Relaxed surfaces of Cu2ZnSiSe3S (Cm)

Miller indices refer to the conventional cell with roughly a = 7.7 Å, b = 7.7 Å, c = 6.5 Å, beta = 125.4°. A slab's termination, or an adsorbate's site, needn't be the most stable one. Unless it was free, the lattice is the bulk crystal's, which may come from another functional.

A (001) slab (6 Cu, 3 S, 9 Se, 3 Si and 3 Zn atoms), relaxed in r2SCAN+rVV10 with the first 10 atoms held:
24
Lattice="5.3875 0 0 -0.0489 5.3873 0 0 0 30.4456" pbc="T T F"
Cu 3.974 1.45 12.505
Cu 1.414 3.987 12.505
Se 2.643 0.094 13.949
Se 0.07 2.644 13.949
Si 1.332 1.344 15.315
Zn 4.061 4.098 15.327
S 0.121 0.122 16.59
Se 2.615 2.639 16.678
Cu 4.156 1.318 17.94
Cu 1.28 4.168 17.94
Cu 1.293 4.031 8.168
Se 2.988 0.083 8.415
Se 5.061 2.562 8.414
Zn 1.372 1.374 9.811
Si 3.986 4.005 9.863
S 2.742 2.789 11.161
Se 5.288 5.31 11.246
Se 5.357 2.809 19.388
Se 2.748 5.361 19.385
Zn 1.393 1.399 20.841
Si 4.014 4.045 20.79
S 2.971 2.682 22.103
Se 5.147 0.106 22.251
Cu 1.397 4.054 22.387

A (010) slab (6 Cu, 3 S, 9 Se, 3 Si and 3 Zn atoms), relaxed in r2SCAN+rVV10:
24
Lattice="6.6079 0 0 -2.2945 6.2384 0 0 0 25.4157" pbc="T T F"
Se 2.437 0.718 6.808
Cu 0.431 0.372 7.717
Se 1.221 3.888 8.602
Si 0.934 6.183 8.714
S 5.309 0.698 8.89
Zn -0.796 2.9 9.352
Cu 6.572 0.04 10.628
Se 2.239 0.701 10.673
Cu 1.886 3.095 10.752
Se 4.258 3.87 10.894
Se 5.595 0.82 12.708
Si 5.443 3.12 12.708
S 0.922 3.738 12.708
Zn 1.023 6.107 12.708
Se 4.258 3.87 14.522
Se 2.239 0.701 14.742
Cu 1.886 3.095 14.664
Cu 6.572 0.04 14.788
Zn -0.796 2.9 16.064
S 5.309 0.698 16.526
Si 0.934 6.183 16.701
Se 1.221 3.888 16.813
Cu 0.431 0.372 17.698
Se 2.437 0.718 18.608

A (221) slab (12 Cu, 6 S, 18 Se, 6 Si and 6 Zn atoms), relaxed in r2SCAN+rVV10 with the first 16 atoms held:
48
Lattice="5.3875 0 0 0.1461 15.2713 0 0 0 23.8871" pbc="T T F"
Cu 4.254 14.377 10.905
Se 2.764 1.077 10.962
Si 4.026 2.962 10.996
S 2.815 4.728 11.022
Cu 4.023 6.631 11.016
Zn 4.159 10.564 11.048
Se 2.713 12.55 10.959
Se 2.692 8.611 11.065
Cu 1.463 4.849 12.822
Se 5.31 3.022 12.876
Se 0.119 6.82 12.88
Si 1.38 8.706 12.914
S 0.17 10.472 12.94
Cu 1.378 12.375 12.933
Zn 1.368 1.036 12.966
Se 5.434 14.355 12.982
Se 2.608 1.097 6.714
S 2.91 8.673 6.835
Se 2.612 5.066 7.034
Se 2.621 12.514 7.109
Cu 3.51 2.996 7.637
Cu 3.742 10.527 7.666
Zn 3.843 14.573 7.709
Si 3.505 6.963 7.856
Cu 1.585 0.884 8.83
Cu 1.791 8.601 8.805
Se 0.232 10.539 9.042
Si 1.434 12.517 9.026
Se 5.326 2.779 9.126
Zn 1.376 4.699 9.114
Se 5.412 6.868 9.06
S 0.284 14.344 9.141
S 2.862 1.06 14.85
Zn 3.988 6.854 14.848
Se 2.66 8.848 14.805
Se 2.934 12.477 14.779
Se 2.657 4.708 14.894
Si 4.11 14.453 14.879
Cu 4.553 10.572 14.996
Cu 4.371 2.933 15.119
Si 0.736 4.687 16.09
Cu 1.095 1.028 16.151
Cu 0.802 8.516 16.267
Zn 1.009 12.263 16.273
S 5.327 6.526 16.739
Se 5.327 14.426 16.785
Se 0.129 2.885 17.223
Se 5.323 10.427 17.222

A (111) slab (8 Cu, 4 S, 12 Se, 4 Si and 4 Zn atoms), relaxed in r2SCAN+rVV10 with the first 12 atoms held:
32
Lattice="5.3875 0 0 -2.5963 9.7186 0 0 0 25.7462" pbc="T T F"
S 2.864 8.9 10.862
Cu 1.281 1.049 11.231
Se -0.051 2.98 11.67
Zn 1.416 4.898 12.039
Se -0.029 6.863 12.343
Cu 1.512 8.664 12.65
Se 2.764 0.867 13.096
Si 4.026 2.708 13.501
S 2.815 4.434 13.875
Cu -1.364 6.301 14.244
Se 2.692 8.233 14.683
Zn 1.368 0.432 15.052
Se -0.047 0.242 7.074
S 0.176 3.846 7.549
Si 0.793 1.953 8.135
Se -0.162 7.492 8.49
Cu 1.035 5.486 8.718
Zn 1.421 9.25 8.975
Se 2.667 1.683 9.37
Cu 4.429 3.412 9.449
Se 2.893 5.259 10.081
Si -1.281 7.191 10.434
Se 0.027 2.474 15.332
Cu 1.854 4.154 15.932
Se 0.163 6.039 16.084
Si 1.323 7.978 16.53
Cu 3.665 2.246 16.835
S 2.849 0.125 16.865
Zn 3.629 5.623 17.534
Cu -1.344 8.921 17.901
Se 2.523 3.686 18.167
Se 2.387 7.56 18.519

A (001) slab (8 Cu, 4 S, 12 Se, 4 Si and 4 Zn atoms), relaxed in r2SCAN+rVV10 with the first 10 atoms held:
32
Lattice="5.3875 0 0 -0.0489 5.3873 0 0 0 35.8808" pbc="T T F"
Si 1.332 1.344 15.315
Zn 4.061 4.098 15.327
S 0.121 0.122 16.59
Se 2.615 2.639 16.678
Cu 4.156 1.318 17.94
Cu 1.28 4.168 17.94
Se 5.336 2.812 19.384
Se 2.763 5.362 19.384
Zn 1.416 1.429 20.762
Si 4.025 4.062 20.75
Cu 1.283 4.045 8.14
Se 2.979 0.097 8.385
Se 5.05 2.577 8.384
Zn 1.358 1.381 9.78
Si 3.978 4.02 9.833
S 2.727 2.804 11.124
Se 5.293 5.307 11.223
Cu 3.961 1.462 12.437
Cu 1.421 3.982 12.508
Se 2.661 0.098 13.92
Se 0.053 2.642 13.92
S 2.8 2.841 22.052
Se 5.324 5.36 22.136
Cu 4.018 1.504 23.372
Cu 1.468 4.034 23.421
Se 2.722 0.146 24.844
Se 0.098 2.685 24.84
Si 1.375 1.379 26.246
Zn 4.091 4.116 26.298
S 0.335 0.014 27.558
Se 2.458 2.826 27.709
Cu 4.146 1.385 27.835
